Relaxed crystal structures

Mn2CrCl6 (C2/m), relaxed in r2SCAN+U+rVV10:
{"group": "C2/m", "cell": {"a": 6.455, "b": 10.603, "c": 5.677, "beta": 93.08}, "sites": [["Cr", "2a", 0, 0, 0], ["Mn", "4h", 0, 0.336, 0.5], ["Cl", "4i", 0.6528, 0, 0.253], ["Cl", "8j", 0.1581, 0.1665, 0.246]]}

Mn2FeCl6 (P2/m), relaxed in r2SCAN+U+rVV10:
{"group": "P2/m", "cell": {"a": 6.29, "b": 10.894, "c": 5.712, "beta": 90.18}, "sites": [["Fe", "1a", 0, 0, 0], ["Fe", "1h", 0.5, 0.5, 0.5], ["Mn", "2k", 0, 0.3276, 0.5], ["Mn", "2l", 0.5, 0.1624, 0.5], ["Cl", "2m", 0.6679, 0, 0.2496], ["Cl", "4o", 0.167, 0.1646, 0.2419], ["Cl", "2n", 0.1737, 0.5, 0.2598], ["Cl", "4o", 0.6655, 0.3327, 0.2611]]}

Mn2Cl5 (P21), relaxed in r2SCAN+U+rVV10:
{"group": "P2_1", "cell": {"a": 6.228, "b": 5.817, "c": 9.177, "beta": 106.31}, "sites": [["Mn", "2a", 0.5989, 0.0113, 0.1865], ["Mn", "2a", 0.1884, 0, 0.4022], ["Cl", "2a", 0.3297, 0.2762, 0.9946], ["Cl", "2a", 0.9108, 0.2259, 0.1982], ["Cl", "2a", 0.6959, 0.2852, 0.7976], ["Cl", "2a", 0.5283, 0.2369, 0.387], ["Cl", "2a", 0.1285, 0.2419, 0.606]]}

NiMn2Cl6 (P-1), relaxed in r2SCAN+U+rVV10:
{"group": "P-1", "cell": {"a": 7.208, "b": 9.54, "c": 5.62, "alpha": 90.51, "beta": 89.92, "gamma": 100.87}, "sites": [["Ni", "1a", 0, 0, 0], ["Ni", "1f", 0.5, 0, 0.5], ["Mn", "2i", 0.3287, 0.3266, 0.5024], ["Mn", "2i", 0.8345, 0.3244, 0.5079], ["Cl", "2i", 0.0541, 0.2182, 0.2309], ["Cl", "2i", 0.5532, 0.2088, 0.2676], ["Cl", "2i", 0.3893, 0.5544, 0.2523], ["Cl", "2i", 0.888, 0.5535, 0.2567], ["Cl", "2i", 0.2276, 0.8969, 0.2444], ["Cl", "2i", 0.7215, 0.8957, 0.2466]]}
